Relaxed structures from a DFT study of these cases:
- the reaction Hf* + 4 Cl* → Hf vacancy + HfCl4(g) at a top Hf atom (originally bonded to 4 O and 3 Cl) on chlorinated monoclinic HfO2(-111), with 9.2 Cl per nm²
- the reaction Hf(acac)* + 3 Cl* → Hf vacancy + HfCl3(acac)(g) at a top Hf atom (originally bonded to 4 O and 3 Cl) on chlorinated monoclinic HfO2(-111), with 9.2 Cl per nm²
- a top Hf atom (originally bonded to 4 O and 3 Cl) carrying 1 acac (the surface has 1 Cl fewer) on chlorinated monoclinic HfO2(-111), with 9.2 Cl per nm²
- the reaction Hf* + 4 Cl* + Hacac(g) → Hf vacancy + HfCl3(acac)(g) + HCl(g) at a top Hf atom (originally bonded to 4 O and 3 Cl) on chlorinated monoclinic HfO2(-111), with 9.2 Cl per nm²
- the reaction Hf* + Cl* + Hacac(g) → Hf(acac)* + HCl(g) at a top Hf atom (originally bonded to 4 O and 3 Cl) on chlorinated monoclinic HfO2(-111), with 9.2 Cl per nm²

They can include metastable forms and reference structures, such as a clean host or a free molecule. Learned potentials proposed many of the starting structures, and made any amorphous part.

A slab (C5Cl23H7Hf36O62), relaxed in r2SCAN+rVV10 with the first 42 atoms held:
133
Lattice="11.8704 0 0 -4.9449 11.0328 0 0 0 30" pbc="T T F"
Cl 4.511 2.11 6
Cl -1.092 5.788 6.001
Cl 5.171 9.465 6
Cl -0.351 2.509 6.469
Cl 5.913 6.187 6.468
Cl 0.31 9.863 6.469
Cl 7.944 3.608 6.684
Cl 2.34 7.286 6.684
Cl -3.265 10.963 6.684
Cl 7.888 0.628 6.99
Cl 2.283 4.305 6.99
Cl -3.322 7.982 6.99
O 10.39 0.469 8.192
Hf 9.594 2.335 8.177
O 4.785 4.146 8.191
Hf 3.989 6.012 8.177
O -0.821 7.824 8.192
Hf -1.616 9.69 8.177
Hf 3.752 2.41 8.281
Hf -1.853 6.087 8.281
Hf 4.413 9.765 8.281
O 4.139 0.48 8.472
O -1.466 4.158 8.473
O 4.799 7.835 8.473
Hf 6.124 0.074 8.667
Hf 0.519 3.752 8.666
Hf 6.784 7.429 8.666
O 1.78 2.051 8.759
O 8.045 5.729 8.76
O 2.44 9.406 8.759
Hf 0.452 0.42 8.874
Hf 6.717 4.098 8.874
Hf 1.112 7.775 8.874
O 5.896 2.092 9.122
O 0.29 5.77 9.121
O 6.556 9.447 9.121
O -0.585 2.196 9.509
O 5.681 5.873 9.509
O 0.076 9.551 9.509
O 8.383 2.891 9.671
O 2.777 6.569 9.671
O -2.828 10.246 9.671
O 3.767 2.911 10.393
O -1.865 6.595 10.399
O 4.444 10.278 10.408
O 1.009 3.854 10.737
O 6.628 0.203 10.753
O 7.283 7.548 10.754
O 0.234 0.282 10.999
O 6.497 3.969 10.969
O 0.883 7.646 10.994
Hf 5.436 2.029 11.293
Hf -0.185 5.704 11.274
Hf 6.115 9.372 11.29
O 4.85 7.761 11.414
O 4.203 0.408 11.5
O -1.416 4.084 11.481
Hf 5.965 5.97 11.542
Hf -0.264 2.309 11.629
Hf 0.399 9.662 11.632
Hf 8.534 3.454 11.669
Hf 2.912 7.184 11.706
Hf -2.682 10.826 11.689
O 9.677 1.676 11.825
O 4.053 5.377 11.826
O -1.547 9.05 11.809
Hf 8.406 0.066 11.979
Hf 2.827 3.748 11.989
Hf -2.767 7.445 12.008
O 1.767 1.826 12.312
O 7.96 5.507 12.321
O 2.445 9.205 12.263
O 7.259 1.947 12.509
O 1.585 5.568 12.466
O -3.964 9.274 12.553
O 4.533 2.882 12.884
O -1.109 6.534 12.908
O 5.158 10.13 12.939
O -0.173 2.774 13.646
O 0.492 10.038 13.64
O 8.879 3.6 13.775
O 3.018 7.276 13.755
O -2.361 10.967 13.787
Cl 5.767 6.66 13.969
O 2.518 3.752 14.117
O 3.063 11.002 14.111
O -3.226 7.336 14.155
Hf 1.481 1.684 14.422
Hf 7.862 5.333 14.381
Hf 2.182 9.019 14.437
Hf 1.86 5.716 14.518
O 0.205 0.049 14.649
Hf 7.615 2.008 14.625
O 6.494 3.875 14.681
Hf -3.431 9.362 14.668
O 5.712 1.408 14.9
O 9.709 1.553 14.947
O -1.475 8.949 14.936
Hf 5.126 10.676 14.915
Hf 4.544 3.186 15.029
O 0.878 7.508 14.976
O 0.046 5.094 15.064
Hf -1.117 6.943 15.074
Hf -0.668 10.918 15.121
Hf -1.361 3.534 15.159
O 3.264 1.679 15.359
O -2.381 5.315 15.488
O 3.823 9.147 15.739
Cl 3.681 5.426 16.176
Cl 6.665 8.531 16.214
Cl 0.443 2.562 16.645
Cl 1.05 10.035 16.687
Cl 8.449 3.025 16.865
Cl -2.632 10.54 16.872
Cl 5.074 2.916 17.426
Cl -1.253 7.217 17.477
Cl 10.169 0.078 17.566
Hf 4.127 8.901 17.732
H 1.035 5.505 17.939
O 2.602 7.573 17.876
C 1.799 7.272 18.842
C 1.365 5.856 18.916
Cl 5.477 7.582 19.123
O 3 9.842 19.124
H 2.239 5.257 19.196
H 0.57 5.71 19.642
C 1.404 8.232 19.772
C 1.958 9.505 19.817
H 5.923 0.315 19.998
H 0.606 7.986 20.457
C 1.395 10.585 20.664
H 7.137 0.035 21.232
H 0.614 10.224 21.328

A molecule (C5Cl3H7HfO2), relaxed in r2SCAN+rVV10:
18
C5Cl3H7HfO2
Hf 0.203 0.359 -2.43
Cl -1.047 -1.278 -3.526
Cl -0.527 2.249 -3.638
Cl 2.471 0.44 -2.967
O -0.51 1.272 -0.742
C -0.58 1.019 0.523
C -1.226 2.082 1.342
C -0.096 -0.149 1.091
C 0.512 -1.155 0.326
C 1.025 -2.404 0.958
O 0.658 -1.059 -0.934
H -0.682 3.018 1.205
H -1.26 1.827 2.398
H -2.238 2.252 0.97
H -0.191 -0.288 2.157
H 0.87 -2.421 2.034
H 2.089 -2.502 0.736
H 0.529 -3.262 0.499
